Relaxed crystal structures

LuSc(BO3)2 (R-3), relaxed in PBE:
{"group": "R-3", "cell": {"a": 4.872, "c": 15.906}, "sites": [["Lu", "3a", 0, 0, 0], ["Sc", "3b", 0, 0, 0.5], ["B", "6c", 0, 0, 0.2464], ["O", "18f", 0.2776, -0.0136, 0.2474]]}

Sc4Hf3O12 (P-1), relaxed in PBE:
{"group": "P-1", "cell": {"a": 6.232, "b": 6.145, "c": 6.174, "alpha": 99.14, "beta": 99.66, "gamma": 99.58}, "sites": [["Hf", "1a", 0, 0, 0], ["Hf", "2i", 0.1411, 0.3154, 0.6117], ["Sc", "2i", 0.602, 0.1357, 0.3114], ["Sc", "2i", 0.3244, 0.6091, 0.1416], ["O", "2i", 0.3186, 0.9396, 0.0951], ["O", "2i", 0.1012, 0.321, 0.9402], ["O", "2i", 0.9416, 0.0887, 0.3234], ["O", "2i", 0.4156, 0.5761, 0.8164], ["O", "2i", 0.8258, 0.4284, 0.5828], ["O", "2i", 0.5846, 0.8196, 0.4281]]}

LuScAl2O6 (Pmc21), relaxed in PBE:
{"group": "Pmc2_1", "cell": {"a": 7.352, "b": 5.051, "c": 5.324}, "sites": [["Sc", "2a", 0, 0.7318, 0.068], ["Lu", "2b", 0.5, 0.7698, 0.9353], ["Al", "4c", 0.2445, 0.2472, -0.0007], ["O", "2a", 0, 0.8708, 0.4546], ["O", "2b", 0.5, 0.6493, 0.53], ["O", "4c", 0.1868, 0.4449, 0.3042], ["O", "4c", 0.3007, 0.0547, 0.6978]]}

La2LuScO6 (P21/c), relaxed in PBE:
{"group": "P2_1/n", "cell": {"a": 5.77, "b": 5.945, "c": 8.297, "beta": 90.23}, "sites": [["La", "4e", 0.9859, 0.0481, 0.2498], ["Lu", "2c", 0.5, 0, 0.5], ["Sc", "2b", 0.5, 0, 0], ["O", "4e", 0.1131, 0.4555, 0.2556], ["O", "4e", 0.693, 0.2953, 0.0612], ["O", "4e", 0.705, 0.3053, 0.4407]]}

LaSc(BO3)2 (R-3), relaxed in PBE:
{"group": "R-3", "cell": {"a": 5, "c": 16.701}, "sites": [["La", "3a", 0, 0, 0], ["Sc", "3b", 0, 0, 0.5], ["B", "6c", 0, 0, 0.2412], ["O", "18f", 0.2545, -0.0406, 0.2434]]}

LaSc(BO3)2 (R-3c), relaxed in PBE:
{"group": "R-3c", "cell": {"a": 4.979, "c": 33.676}, "sites": [["La", "6a", 0, 0, 0.25], ["Sc", "6b", 0, 0, 0], ["B", "12c", 0, 0, 0.1296], ["O", "36f", 0.2567, -0.0387, 0.1285]]}

LuSc(BO3)2 (R-3c), relaxed in PBE:
{"group": "R-3c", "cell": {"a": 4.831, "c": 32.492}, "sites": [["Lu", "6a", 0, 0, 0.25], ["Sc", "6b", 0, 0, 0], ["B", "12c", 0, 0, 0.1276], ["O", "36f", 0.2812, -0.0109, 0.1269]]}

LaSc(BO3)2 (P-31c), relaxed in PBE:
{"group": "P-31c", "cell": {"a": 4.996, "c": 11.177}, "sites": [["La", "2c", "1/3", "2/3", 0.25], ["Sc", "2b", 0, 0, 0], ["B", "4f", "2/3", "1/3", 0.1102], ["O", "12i", 0.9228, 0.2952, 0.1142]]}

LuSc(BO3)2 (P-31c), relaxed in PBE:
{"group": "P-31c", "cell": {"a": 4.862, "c": 10.688}, "sites": [["Lu", "2c", "1/3", "2/3", 0.25], ["Sc", "2b", 0, 0, 0], ["B", "4f", "2/3", "1/3", 0.1166], ["O", "12i", 0.9462, 0.3226, 0.1197]]}
